Relaxed surfaces of SnPtO3 (R-3)

Miller indices refer to the conventional cell with roughly a = 5.3 Å, c = 19.9 Å. A slab's termination, or an adsorbate's site, needn't be the most stable one. Unless it was free, the lattice is the bulk crystal's, which may come from another functional.

A (0001) slab (12 O, 4 Pt and 4 Sn atoms), relaxed in r2SCAN+rVV10:
20
Lattice="5.2074 0 0 -2.6037 4.5097 0 0 0 25.2156" pbc="T T F"
Sn 0 0 7.121
O -0.917 1.594 8.188
O 1.682 2.919 8.188
O -0.765 4.507 8.188
Pt 2.604 1.503 9.28
Pt 0 3.006 9.286
O 3.367 0.004 10.377
O 0.923 1.592 10.377
O 3.521 2.914 10.377
Sn 0 0 11.446
Sn 0 3.006 13.769
O 1.686 0.093 14.839
O 4.284 1.414 14.839
O 1.841 3.003 14.839
Pt 0 0 15.93
Pt 2.604 1.503 15.936
O 3.525 0.088 17.027
O 0.917 1.413 17.027
O 3.369 3.009 17.027
Sn 0 3.006 18.095
